Relaxed point defects in HgSnIn2S6 (I41/amd)

Each is one defect in a periodic cell, named by the atoms that it adds and removes. Nearby atoms may have rearranged, and its site needn't be the most stable one. Unless it was free, the lattice is the bulk crystal's, which may come from another functional.

One interstitial Ag atom (AgHg8In16S48Sn8), relaxed in r2SCAN+rVV10 with the lattice free:
81
Lattice="7.6724 7.6724 0 7.6817 -7.6817 0 -11.5226 11.5226 -16.1403" pbc="T T T"
S -5.594 5.736 -16.101
S -2.036 5.736 -16.102
S -5.599 13.403 -16.102
S -2.041 13.403 -16.101
Hg -7.686 9.572 -14.637
Hg 0.051 9.567 -14.637
S -3.815 3.858 -13.617
S -3.815 7.532 -13.616
S -3.82 11.606 -13.616
S -3.82 15.281 -13.617
In -5.65 5.678 -13.452
In -1.98 5.677 -13.452
In -5.655 13.462 -13.452
In -1.985 13.46 -13.452
S 0.045 4.008 -13.361
S 0.001 7.449 -13.361
S -0.003 11.685 -13.361
S 0.041 15.126 -13.361
Ag -3.818 9.569 -12.111
S 1.744 5.706 -10.862
S -1.697 5.75 -10.862
S -1.702 13.383 -10.862
S 1.739 13.427 -10.862
In -0.027 0.055 -10.77
In -0.028 3.725 -10.77
In 0.075 7.731 -10.77
In 0.073 11.402 -10.77
S -1.847 1.89 -10.605
S 1.827 1.89 -10.607
S -1.781 9.567 -10.607
S 1.894 9.567 -10.605
Hg -3.815 5.701 -9.585
Hg 3.862 5.756 -9.585
S 0.031 0.111 -8.121
Sn -1.89 1.891 -8.062
S 0.031 3.669 -8.12
S 0.016 7.788 -8.12
Sn 1.936 9.565 -8.062
S 0.016 11.346 -8.121
S 3.864 0.118 -8.037
Sn 1.944 1.889 -8.028
Sn 5.784 1.886 -8.028
S 3.865 3.657 -8.037
S 3.86 7.789 -8.02
S 3.859 11.34 -8.02
Hg 0.023 5.728 -6.513
Hg 7.7 5.724 -6.518
S 2.003 1.887 -5.505
S 5.725 1.888 -5.505
S 1.996 9.565 -5.53
S 5.723 9.564 -5.53
In 3.865 0.08 -5.362
In 3.864 3.695 -5.362
In 3.86 7.763 -5.361
In 3.858 11.366 -5.361
S 2.164 -1.951 -5.301
S 5.566 -1.951 -5.303
S 2.163 5.726 -5.303
S 5.564 5.726 -5.301
S 3.867 -3.653 -2.781
S 3.867 -0.252 -2.779
S 3.862 4.027 -2.779
S 3.862 7.428 -2.781
In 5.898 -1.953 -2.72
In 9.512 -1.954 -2.72
In 5.899 5.725 -2.721
In 9.502 5.723 -2.721
S 7.705 -3.815 -2.576
S 7.705 -0.092 -2.576
S 7.7 3.861 -2.552
S 7.7 7.587 -2.552
Hg 3.864 1.888 -1.569
Hg 11.541 1.883 -1.564
Sn 7.707 -3.873 -0.054
Sn 7.703 -0.033 -0.054
S 5.924 5.724 -0.062
S 9.476 5.724 -0.062
S 5.935 -1.954 -0.045
S 9.475 -1.953 -0.045
Sn 0.027 -0.026 -0.02
Sn 7.701 3.801 -0.02
